Relaxed surfaces of Hf9Zn7 (Pm-3m)

Miller indices refer to the conventional cell with roughly a = 6.6 Å. A slab's termination, or an adsorbate's site, needn't be the most stable one. Unless it was free, the lattice is the bulk crystal's, which may come from another functional.

A (110) slab (27 Hf and 21 Zn atoms), relaxed in r2SCAN with the first 16 atoms held:
48
Lattice="6.6335 0 0 0 9.3811 0 0 0 26.7402" pbc="T T F"
Zn 0 0 12.191
Zn 3.317 0 12.191
Hf 1.668 2.332 12.191
Hf 4.965 2.332 12.191
Hf 0 4.691 12.191
Zn 3.317 4.691 12.191
Hf 1.668 7.05 12.191
Hf 4.965 7.05 12.191
Hf 1.668 0 14.522
Hf 4.965 0 14.522
Zn 0 2.345 14.536
Zn 3.317 2.345 14.536
Hf 1.668 4.691 14.55
Hf 4.965 4.691 14.55
Zn 0 7.036 14.536
Zn 3.317 7.036 14.536
Hf 0 0 7.247
Zn 3.317 0 7.444
Zn 3.317 4.691 7.356
Zn 0 4.691 7.537
Hf 1.699 2.402 7.613
Hf 4.935 2.402 7.613
Hf 1.699 6.98 7.613
Hf 4.935 6.98 7.613
Hf 1.647 0 9.785
Hf 4.986 0 9.785
Hf 1.673 4.691 9.828
Hf 4.96 4.691 9.828
Zn 3.317 2.321 9.921
Zn 0 2.359 9.912
Zn 0 7.022 9.912
Zn 3.317 7.06 9.921
Zn 3.317 0 16.812
Zn 0 4.691 16.833
Hf 1.687 2.354 16.882
Hf 4.946 2.354 16.882
Zn 3.317 4.691 16.882
Hf 1.687 7.027 16.882
Hf 4.946 7.027 16.882
Hf 0 0 17.1
Hf 1.607 4.691 19.145
Hf 5.027 4.691 19.145
Hf 1.821 0 19.201
Hf 4.812 0 19.201
Zn 0 2.31 19.162
Zn 0 7.071 19.162
Zn 3.317 2.444 19.275
Zn 3.317 6.937 19.275

A (100) slab (18 Hf and 14 Zn atoms), relaxed in r2SCAN with the first 16 atoms held:
32
Lattice="6.6335 0 0 0 6.6335 0 0 0 26.6183" pbc="T T F"
Hf 0 0 10.817
Zn 3.317 0 10.817
Zn 0 3.317 10.817
Zn 3.317 3.317 10.817
Hf 1.668 1.668 12.485
Hf 4.965 1.668 12.485
Hf 1.668 4.965 12.485
Hf 4.965 4.965 12.485
Zn 0 0 14.133
Zn 3.317 0 14.133
Zn 0 3.317 14.133
Zn 3.317 3.317 14.133
Hf 1.668 1.668 15.782
Hf 4.965 1.668 15.782
Hf 1.668 4.965 15.782
Hf 4.965 4.965 15.782
Zn 0 0 7.541
Zn 3.317 0 7.476
Zn 0 3.317 7.476
Zn 3.317 3.317 7.498
Hf 1.67 1.67 9.068
Hf 4.964 1.67 9.068
Hf 1.67 4.964 9.068
Hf 4.964 4.964 9.068
Zn 3.317 3.317 17.348
Zn 3.317 0 17.456
Zn 0 3.317 17.456
Hf 0 0 17.648
Hf 1.725 1.725 19.045
Hf 4.908 1.725 19.045
Hf 1.725 4.908 19.045
Hf 4.908 4.908 19.045

A (210) slab (36 Hf and 28 Zn atoms), relaxed in r2SCAN with the first 20 atoms held:
64
Lattice="6.6335 0 0 0 14.8329 0 0 0 26.8663" pbc="T T F"
Zn 0 4.45 11.95
Zn 3.317 4.45 11.95
Hf 0 11.866 11.95
Zn 3.317 11.866 11.95
Hf 1.668 6.679 12.678
Hf 4.965 6.679 12.678
Hf 1.668 14.104 12.696
Hf 4.965 14.104 12.696
Zn 0 1.483 13.433
Zn 3.317 1.483 13.433
Zn 0 8.9 13.433
Zn 3.317 8.9 13.433
Hf 1.668 3.695 14.17
Hf 4.965 3.695 14.17
Hf 1.668 11.12 14.188
Hf 4.965 11.12 14.188
Hf 0 5.933 14.916
Zn 3.317 5.933 14.916
Zn 0 13.35 14.916
Zn 3.317 13.35 14.916
Zn 0 13.031 7.532
Zn 3.317 13.188 7.507
Hf 1.673 0.519 8.364
Hf 4.961 0.519 8.364
Hf 1.689 8.174 8.51
Hf 4.944 8.174 8.51
Hf 0 2.915 8.655
Zn 3.317 10.427 8.692
Zn 3.317 2.891 8.896
Zn 0 10.394 8.915
Hf 1.646 5.13 9.743
Hf 4.988 5.13 9.743
Hf 1.672 12.558 9.66
Hf 4.961 12.558 9.66
Zn 3.317 7.326 10.526
Zn 0 7.365 10.517
Zn 0 14.757 10.54
Zn 3.317 14.793 10.553
Hf 1.649 2.234 11.144
Hf 4.985 2.234 11.144
Hf 1.691 9.633 11.178
Hf 4.942 9.633 11.178
Hf 1.66 0.712 15.741
Hf 4.974 0.712 15.741
Hf 1.687 8.173 15.671
Hf 4.947 8.173 15.671
Zn 3.317 2.974 16.283
Zn 0 3.056 16.308
Zn 0 10.43 16.348
Zn 3.317 10.444 16.332
Hf 1.683 12.665 17.14
Hf 4.95 12.665 17.14
Hf 1.69 5.244 17.154
Hf 4.944 5.244 17.154
Zn 0 7.48 17.844
Zn 3.317 7.492 17.983
Zn 3.317 0.023 18.143
Hf 0 0.021 18.279
Hf 1.675 2.394 18.432
Hf 4.958 2.394 18.432
Hf 1.684 9.74 18.477
Hf 4.949 9.74 18.477
Zn 0 11.91 19.193
Zn 3.317 12.048 19.285

A (111) slab (27 Hf and 21 Zn atoms), relaxed in r2SCAN with the first 20 atoms held:
48
Lattice="9.3811 0 0 4.6906 8.1243 0 0 0 26.4895" pbc="T T F"
Zn 0 0 11.33
Zn 4.691 0 11.33
Zn 2.345 4.062 11.33
Zn 7.036 4.062 11.33
Hf 2.332 1.346 12.282
Hf 7.05 1.346 12.282
Hf 4.691 5.432 12.282
Hf 9.381 5.416 12.304
Hf 4.691 2.708 13.245
Zn 9.381 2.708 13.245
Zn 7.036 6.77 13.245
Zn 11.726 6.77 13.245
Hf 0 0 14.185
Hf 7.05 4.07 14.208
Hf 11.713 4.07 14.208
Hf 9.381 8.108 14.208
Zn 2.345 1.354 15.16
Zn 7.036 1.354 15.16
Zn 4.691 5.416 15.16
Zn 9.381 5.416 15.16
Zn 4.691 2.681 7.646
Zn 9.381 2.87 7.775
Hf 4.691 0.03 8.559
Hf 2.475 4.132 8.584
Hf 6.906 4.132 8.584
Hf 4.691 8.083 8.64
Zn 2.334 1.373 9.126
Zn 7.047 1.373 9.126
Hf 9.381 5.33 9.251
Zn 4.691 5.503 9.384
Hf 7.052 6.823 10.31
Hf 11.71 6.823 10.31
Hf 4.691 2.684 10.352
Hf 9.381 2.653 10.4
Hf 4.691 2.7 16.146
Hf 7.03 6.791 16.085
Hf 11.732 6.791 16.085
Hf 9.381 2.64 16.2
Zn 7.106 4.102 17.169
Zn 11.656 4.102 17.169
Zn 9.381 8.053 17.249
Hf 4.691 8.081 17.567
Hf 2.509 1.472 17.903
Hf 6.872 1.472 17.903
Hf 4.691 5.26 17.876
Hf 9.381 5.375 17.878
Zn 6.972 6.867 18.738
Zn 11.791 6.867 18.738

A (211) slab (36 Hf and 28 Zn atoms), relaxed in r2SCAN with the first 32 atoms held:
64
Lattice="9.3811 0 0 0 11.4895 0 0 0 24.5022" pbc="T T F"
Zn 0 1.915 10.224
Zn 4.691 1.915 10.224
Hf 0 4.77 10.224
Hf 4.691 4.793 10.208
Hf 0 7.66 10.224
Zn 4.691 7.66 10.224
Hf 0 10.549 10.224
Hf 4.691 10.526 10.24
Zn 2.345 0 11.578
Zn 7.036 0 11.578
Hf 2.332 2.867 11.57
Hf 7.05 2.867 11.57
Zn 2.345 5.745 11.578
Zn 7.036 5.745 11.578
Hf 2.359 8.623 11.586
Hf 7.022 8.623 11.586
Hf 4.691 0.941 12.932
Hf 0 0.963 12.916
Zn 0 3.83 12.932
Hf 4.691 3.83 12.932
Hf 0 6.697 12.948
Hf 4.691 6.719 12.932
Zn 0 9.575 12.932
Zn 4.691 9.575 12.932
Zn 2.345 1.915 14.286
Zn 7.036 1.915 14.286
Hf 2.332 4.793 14.294
Hf 7.05 4.793 14.294
Zn 2.345 7.66 14.286
Zn 7.036 7.66 14.286
Hf 2.359 10.526 14.278
Hf 7.022 10.526 14.278
Hf 4.691 11.263 7.347
Zn 0 0.089 7.613
Zn 4.691 5.638 7.625
Hf 4.691 2.687 7.712
Hf 0 2.929 7.736
Zn 0 5.798 7.702
Hf 4.691 8.492 7.678
Hf 0 8.741 7.662
Zn 2.383 3.974 8.566
Zn 6.998 3.974 8.566
Zn 2.374 9.687 8.731
Zn 7.007 9.687 8.731
Hf 2.328 1.029 8.87
Hf 7.054 1.029 8.87
Hf 2.391 6.77 8.874
Hf 6.99 6.77 8.874
Hf 0 8.469 15.601
Hf 4.691 2.74 15.686
Hf 0 2.795 15.693
Hf 4.691 8.505 15.669
Zn 4.691 11.244 15.739
Zn 4.691 5.573 15.756
Zn 0 5.601 15.917
Hf 0 11.354 16.045
Hf 2.498 0.986 16.832
Hf 6.883 0.986 16.832
Hf 2.372 6.699 16.778
Hf 7.009 6.699 16.778
Zn 2.325 3.856 16.887
Zn 7.056 3.856 16.887
Zn 2.31 9.582 16.868
Zn 7.072 9.582 16.868

A (321) slab (54 Hf and 42 Zn atoms), relaxed in r2SCAN with the first 32 atoms held:
96
Lattice="11.4895 0 0 3.8298 14.3299 0 0 0 24.7768" pbc="T T F"
Hf 4.793 2.562 11.046
Zn 1.915 2.559 11.061
Zn 7.66 2.559 11.061
Hf 10.526 2.556 11.077
Zn 3.83 9.724 11.061
Hf 6.697 9.739 11.056
Zn 9.575 9.724 11.061
Hf 12.453 9.709 11.067
Zn 0 0 11.948
Zn 5.745 0 11.948
Zn 1.915 7.165 11.948
Hf 4.77 7.165 11.948
Hf 7.66 7.165 11.948
Hf 10.549 7.165 11.948
Hf 6.697 14.318 11.937
Hf 8.623 0.012 11.958
Hf 2.867 4.621 12.829
Zn 5.745 4.606 12.834
Hf 8.623 4.591 12.839
Zn 11.49 4.606 12.834
Hf 4.793 11.774 12.819
Zn 7.66 11.771 12.834
Hf 10.526 11.768 12.85
Zn 13.404 11.771 12.834
Hf 0.941 2.047 13.721
Hf 3.83 2.047 13.721
Hf 6.719 2.047 13.721
Zn 9.575 2.047 13.721
Hf 2.867 9.2 13.71
Zn 5.745 9.212 13.721
Hf 8.623 9.224 13.731
Zn 11.49 9.212 13.721
Zn 7.527 5.565 7.628
Hf 12.627 12.853 7.594
Zn 1.81 5.467 7.662
Zn 3.922 12.834 7.663
Hf 4.693 5.581 7.802
Hf 10.431 5.637 7.775
Hf 6.715 12.699 7.801
Zn 9.619 12.734 7.78
Hf 11.582 3.08 8.015
Zn 5.768 3.049 8.299
Zn 7.572 10.112 8.352
Hf 10.458 10.094 8.436
Hf 2.946 3.041 8.527
Hf 8.605 3.134 8.511
Zn 13.353 10.246 8.466
Hf 4.736 10.258 8.46
Zn 4.014 0.522 9.082
Zn 9.718 0.615 9.121
Zn 11.647 7.693 9.136
Hf 8.673 7.634 9.25
Zn 5.84 7.746 9.188
Hf 1.072 0.523 9.325
Hf 6.811 0.615 9.27
Hf 2.913 7.692 9.272
Hf 11.443 12.256 9.979
Hf 6.625 5.123 10.196
Hf 12.392 5.129 10.206
Hf 8.552 12.276 10.235
Hf 14.326 12.339 10.186
Zn 3.744 5.127 10.281
Zn 9.497 5.139 10.309
Zn 5.681 12.27 10.259
Zn 3.845 6.665 14.48
Zn 9.604 6.684 14.463
Zn 5.836 13.806 14.485
Zn 11.555 13.843 14.492
Hf 6.764 6.624 14.606
Hf 12.446 6.611 14.623
Hf 8.682 13.728 14.57
Hf 14.417 13.834 14.575
Hf 10.422 4.06 15.426
Hf 12.337 11.297 15.421
Hf 4.707 4.176 15.51
Hf 6.67 11.212 15.524
Zn 1.815 4.062 15.631
Zn 7.501 4.005 15.745
Zn 9.492 11.129 15.766
Hf 3.708 11.207 15.925
Hf 2.777 1.445 16.322
Hf 8.576 1.484 16.326
Zn 5.682 1.551 16.283
Hf 4.935 8.523 16.295
Zn 11.378 1.643 16.427
Hf 10.672 8.617 16.359
Zn 7.838 8.737 16.408
Zn 13.51 8.851 16.403
Hf 8.812 6.138 16.982
Hf 2.973 6.334 17.048
Hf 10.605 13.369 16.979
Hf 4.892 13.507 17.047
Zn 7.761 13.301 17.122
Zn 13.483 13.3 17.13
Zn 5.889 6.085 17.198
Hf 11.703 5.823 17.386

A (310) slab (45 Hf and 35 Zn atoms), relaxed in r2SCAN with the first 32 atoms held:
80
Lattice="6.6335 0 0 0 20.9769 0 0 0 24.458" pbc="T T F"
Hf 1.668 11.543 10.64
Hf 4.965 11.543 10.64
Hf 1.668 1.043 10.665
Hf 4.965 1.043 10.665
Zn 0 6.293 10.653
Zn 3.317 6.293 10.653
Hf 0 16.782 10.653
Zn 3.317 16.782 10.653
Zn 0 3.147 11.702
Zn 3.317 3.147 11.702
Hf 1.668 8.378 11.695
Hf 4.965 8.378 11.695
Zn 0 13.635 11.702
Zn 3.317 13.635 11.702
Hf 1.668 18.891 11.708
Hf 4.965 18.891 11.708
Hf 1.668 5.25 12.738
Hf 4.965 5.25 12.738
Zn 0 0 12.75
Zn 3.317 0 12.75
Hf 0 10.488 12.75
Zn 3.317 10.488 12.75
Hf 1.668 15.727 12.763
Hf 4.965 15.727 12.763
Hf 1.668 2.085 13.793
Hf 4.965 2.085 13.793
Zn 0 7.342 13.799
Zn 3.317 7.342 13.799
Hf 1.668 12.598 13.805
Hf 4.965 12.598 13.805
Zn 0 17.83 13.799
Zn 3.317 17.83 13.799
Zn 3.317 15.553 7.481
Zn 3.317 5.077 7.584
Zn 0 15.591 7.619
Zn 0 5.162 7.68
Hf 1.686 20.803 7.721
Hf 4.947 20.803 7.721
Hf 1.633 10.469 7.77
Hf 5 10.469 7.77
Hf 0 2.138 8.226
Zn 0 12.683 8.292
Zn 3.317 2.128 8.379
Zn 3.317 12.602 8.35
Hf 1.659 7.265 8.581
Hf 4.975 7.265 8.581
Hf 1.708 17.754 8.569
Hf 4.926 17.754 8.569
Hf 1.699 14.611 9.53
Hf 4.934 14.611 9.53
Hf 1.679 4.169 9.627
Hf 4.954 4.169 9.627
Zn 3.317 9.361 9.628
Zn 0 9.4 9.716
Zn 0 19.816 9.683
Zn 3.317 19.887 9.724
Zn 3.317 4.261 14.759
Zn 0 14.783 14.838
Zn 3.317 14.831 14.827
Hf 1.617 19.936 14.84
Hf 5.017 19.936 14.84
Hf 1.68 9.416 14.925
Hf 4.954 9.416 14.925
Hf 0 4.211 15.086
Zn 0 1.064 15.886
Hf 1.725 6.394 15.903
Hf 4.909 6.394 15.903
Zn 0 11.456 15.907
Hf 1.607 16.912 15.921
Hf 5.026 16.912 15.921
Zn 3.317 0.795 16.007
Zn 3.317 11.397 16.13
Hf 1.704 13.61 16.638
Hf 4.93 13.61 16.638
Hf 1.878 3.11 16.775
Hf 4.755 3.11 16.775
Zn 0 8.615 16.929
Zn 3.317 18.965 16.858
Zn 3.317 8.496 16.991
Hf 0 19.128 17.152

A (221) slab (45 Hf and 35 Zn atoms), relaxed in r2SCAN with the first 28 atoms held:
80
Lattice="9.3811 0 0 4.6906 14.0717 0 0 0 26.0558" pbc="T T F"
Hf 2.332 6.263 11.373
Hf 7.05 6.263 11.373
Hf 4.691 13.304 11.36
Hf 9.381 13.295 11.386
Zn 2.345 0.782 11.922
Zn 7.036 0.782 11.922
Zn 4.691 7.818 11.922
Zn 9.381 7.818 11.922
Hf 4.691 2.332 12.485
Hf 9.381 2.341 12.459
Hf 7.05 9.372 12.472
Hf 11.713 9.372 12.472
Zn 2.345 3.909 13.028
Zn 7.036 3.909 13.028
Hf 4.691 10.945 13.028
Zn 9.381 10.945 13.028
Hf 4.691 5.477 13.597
Hf 9.381 5.486 13.571
Hf 7.05 12.517 13.584
Hf 11.713 12.517 13.584
Zn 0 0 14.133
Zn 4.691 0 14.133
Zn 2.345 7.036 14.133
Zn 7.036 7.036 14.133
Hf 2.359 1.554 14.683
Hf 7.022 1.554 14.683
Hf 4.691 8.586 14.696
Hf 9.381 8.595 14.67
Zn 7.095 2.299 7.728
Zn 4.713 9.679 7.655
Hf 4.664 3.757 8.122
Hf 9.382 3.979 8.333
Hf 7.177 10.979 8.332
Hf 11.608 10.954 8.335
Hf 9.409 13.013 8.301
Zn 4.703 12.411 8.53
Zn 2.398 5.476 8.695
Zn 6.96 5.475 8.669
Hf 4.704 7.179 9.118
Hf 9.348 7.015 9.177
Hf 6.97 14.043 9.267
Hf 11.819 14.016 9.293
Zn 4.675 1.484 9.644
Zn 9.389 1.537 9.56
Zn 7.095 8.54 9.592
Zn 11.651 8.493 9.568
Hf 2.326 3.065 10.231
Hf 9.39 10.114 10.249
Hf 7.048 3.105 10.29
Hf 4.679 10.123 10.287
Hf 4.683 4.742 10.659
Zn 9.392 4.704 10.917
Zn 7.006 11.703 10.949
Zn 11.749 11.693 10.958
Zn 4.7 3.114 15.144
Zn 7.009 10.159 15.106
Zn 11.752 10.168 15.097
Hf 9.384 3.073 15.392
Hf 2.375 4.72 15.767
Hf 7.004 4.754 15.811
Hf 4.683 11.724 15.809
Hf 9.388 11.748 15.759
Zn 9.376 6.314 16.419
Zn 7.09 13.367 16.466
Zn 11.654 13.412 16.489
Zn 4.69 6.366 16.567
Hf 7.063 7.827 16.803
Hf 11.701 7.852 16.799
Hf 9.394 0.645 16.901
Hf 4.649 0.835 16.894
Zn 7.075 2.324 17.358
Zn 2.273 2.374 17.4
Zn 4.689 9.17 17.478
Hf 4.731 3.863 17.731
Hf 6.94 10.918 17.722
Hf 11.817 10.931 17.713
Hf 9.283 4.047 17.93
Hf 9.386 9.472 17.887
Zn 2.37 5.436 18.323
Zn 9.364 12.254 18.356

A (100) slab (36 Hf and 28 Zn atoms), relaxed in r2SCAN:
64
Lattice="6.6335 0 0 0 13.2669 0 0 0 28.2669" pbc="T T F"
Zn 3.317 10.037 7.493
Zn 0 10.196 7.528
Zn 3.317 13.148 7.53
Zn 0 13.111 7.676
Hf 1.707 8.363 9.149
Hf 4.927 8.363 9.149
Hf 1.728 1.671 9.181
Hf 4.905 1.671 9.181
Hf 1.726 4.925 9.228
Hf 4.908 4.925 9.228
Hf 1.702 11.571 9.157
Hf 4.932 11.571 9.157
Hf 0 0.073 10.743
Hf 0 6.62 10.661
Zn 0 3.313 10.791
Zn 3.317 6.647 10.802
Zn 0 9.917 10.844
Zn 3.317 3.296 10.872
Zn 3.317 9.949 10.888
Zn 3.317 13.264 10.867
Hf 1.661 1.668 12.506
Hf 4.972 1.668 12.506
Hf 1.668 4.964 12.478
Hf 4.965 4.964 12.478
Hf 1.665 8.288 12.505
Hf 4.968 8.288 12.505
Hf 1.663 11.596 12.522
Hf 4.97 11.596 12.522
Zn 0 3.316 14.124
Zn 3.317 3.315 14.117
Zn 0 6.63 14.14
Zn 3.317 6.627 14.124
Zn 0 9.949 14.143
Zn 0 13.263 14.127
Zn 3.317 13.261 14.143
Zn 3.317 9.949 14.15
Hf 1.663 4.963 15.745
Hf 4.97 4.963 15.745
Hf 1.665 1.654 15.762
Hf 4.968 1.654 15.762
Hf 1.661 8.301 15.761
Hf 4.972 8.301 15.761
Hf 1.668 11.597 15.789
Hf 4.965 11.597 15.789
Zn 0 3.283 17.423
Zn 3.317 3.315 17.379
Zn 3.317 6.631 17.4
Zn 3.317 9.93 17.395
Zn 3.317 0.014 17.465
Hf 0 6.706 17.524
Zn 0 9.946 17.476
Hf 0 13.254 17.606
Hf 1.726 11.558 19.039
Hf 4.908 11.558 19.039
Hf 1.707 1.73 19.118
Hf 4.927 1.73 19.118
Hf 1.702 4.938 19.11
Hf 4.932 4.938 19.11
Hf 1.728 8.305 19.086
Hf 4.905 8.305 19.086
Zn 0 6.477 20.591
Zn 0 3.563 20.739
Zn 3.317 6.515 20.737
Zn 3.317 3.404 20.774
